Relaxed point defects in Y2MoO5 (Pnma)

Each is one defect in a periodic cell, named by the atoms that it adds and removes. Nearby atoms may have rearranged, and its site needn't be the most stable one. Unless it was free, the lattice is the bulk crystal's, which may come from another functional.

One Mo vacancy (Mo15O80Y32, net moment 26 μB), relaxed in r2SCAN+U:
127
Lattice="0 0 -11.6805 -9.5663 6.5119 -5.8403 19.1326 0 0" pbc="T T T"
O 1.983 4.915 -15.637
O 11.559 4.896 -15.65
O -4.818 4.897 -15.02
O 4.78 4.871 -14.97
Mo -0.002 4.891 -14.917
Mo 9.585 4.894 -14.913
Y 3.101 3.276 -14.393
Y 12.7 3.278 -14.437
Y 3.122 6.501 -14.405
O 0.855 3.453 -13.681
O 10.47 3.46 -13.663
O -1.749 4.881 -13.663
O 7.804 4.887 -13.664
O -8.724 6.301 -13.673
O 0.857 6.328 -13.682
O 2.773 1.628 -12.734
O 12.397 1.628 -12.684
O -3.931 3.428 -12.62
O 5.64 3.445 -12.591
O -6.473 4.852 -12.595
O 3.016 4.902 -12.628
O -3.993 6.025 -12.603
O 5.634 6.32 -12.598
O 0.016 1.628 -12.086
O 9.626 1.628 -12.07
Mo 4.763 1.628 -11.998
Mo 14.39 1.628 -12.045
Y -1.661 3.269 -11.871
Y 7.908 3.261 -11.838
Y 7.903 6.501 -11.85
Y 1.645 0.008 -11.478
Y 11.223 0.004 -11.499
Y 1.645 3.248 -11.478
Y 11.223 3.252 -11.499
Mo 4.779 4.881 -11.36
O -0.065 4.898 -11.272
O 9.534 4.877 -11.27
Mo -4.811 5.008 -11.344
O 13.598 0.067 -10.799
O 3.882 0.177 -10.812
O 6.572 1.628 -10.787
O 16.108 1.628 -10.755
O 3.882 3.079 -10.812
O 13.598 3.189 -10.799
O -5.702 6.467 -10.757
O -2.893 4.881 -10.652
O 6.77 4.879 -10.631
O 1.993 4.872 -9.81
O 11.549 4.853 -9.797
O 8.699 0.211 -9.664
O 18.267 0.192 -9.681
O 1.737 1.628 -9.707
O 11.378 1.628 -9.711
O 8.699 3.045 -9.664
O -0.866 3.064 -9.681
O 4.748 4.871 -9.179
O -4.786 4.897 -9.13
Mo 0.019 4.874 -9.073
Mo 9.564 4.877 -9.077
Y 6.421 0.031 -8.938
Y 16.009 0.009 -8.919
Y -3.124 3.247 -8.919
Y 6.421 3.225 -8.938
Y 6.443 6.507 -8.94
O 4.834 1.628 -8.637
Y 12.689 3.267 -8.565
Y -6.465 6.492 -8.553
Y 3.134 6.49 -8.597
Y 3.186 0.067 -8.546
Y 3.186 3.189 -8.546
Mo -0.007 1.628 -8.43
Mo 9.547 1.628 -8.418
O 14.372 1.628 -8.385
O 10.424 3.44 -7.842
O 0.843 3.467 -7.833
O -1.762 4.88 -7.824
O 7.817 4.887 -7.823
O -8.711 6.314 -7.841
O 0.903 6.308 -7.822
O -2.002 1.628 -7.713
O 7.544 1.628 -7.672
O 2.655 1.628 -6.939
O 12.35 1.628 -6.889
O -3.932 3.448 -6.758
O 5.573 3.743 -6.763
O -6.55 4.866 -6.787
O 3.093 4.916 -6.754
O -3.927 6.323 -6.751
O 5.635 6.34 -6.78
O -0.012 1.628 -6.227
O 9.589 1.628 -6.228
Mo 14.336 1.628 -6.158
Y 7.862 0.042 -5.958
Y 7.862 3.214 -5.958
Y -1.664 3.267 -6.01
Y -1.659 6.507 -5.997
Y 7.906 6.499 -6.03
Y 1.656 0.045 -5.7
Y 11.203 0.002 -5.658
Y 1.656 3.211 -5.7
Y 11.203 3.254 -5.658
Mo 4.756 4.76 -5.504
Mo -4.787 4.887 -5.52
O -0.033 4.891 -5.429
O 9.502 4.869 -5.432
O 13.482 0.198 -4.926
O 16.096 1.628 -4.906
O 13.482 3.058 -4.926
O 3.865 3.301 -4.917
O 6.752 1.628 -4.753
O -2.796 4.889 -4.791
O 6.674 4.886 -4.812
O 1.788 1.628 -3.869
O 8.755 0.175 -3.798
O 18.272 0.197 -3.833
O 11.327 1.628 -3.842
O -0.861 3.059 -3.833
O 8.755 3.081 -3.798
Y 6.467 0.047 -3.061
Y 6.467 3.209 -3.061
Y -3.123 3.261 -3.099
Mo -0.009 1.628 -2.598
Mo 9.592 1.628 -2.577
O 4.797 1.628 -2.538
O 14.373 1.628 -2.533
O -1.99 1.628 -1.874
O 7.601 1.628 -1.835
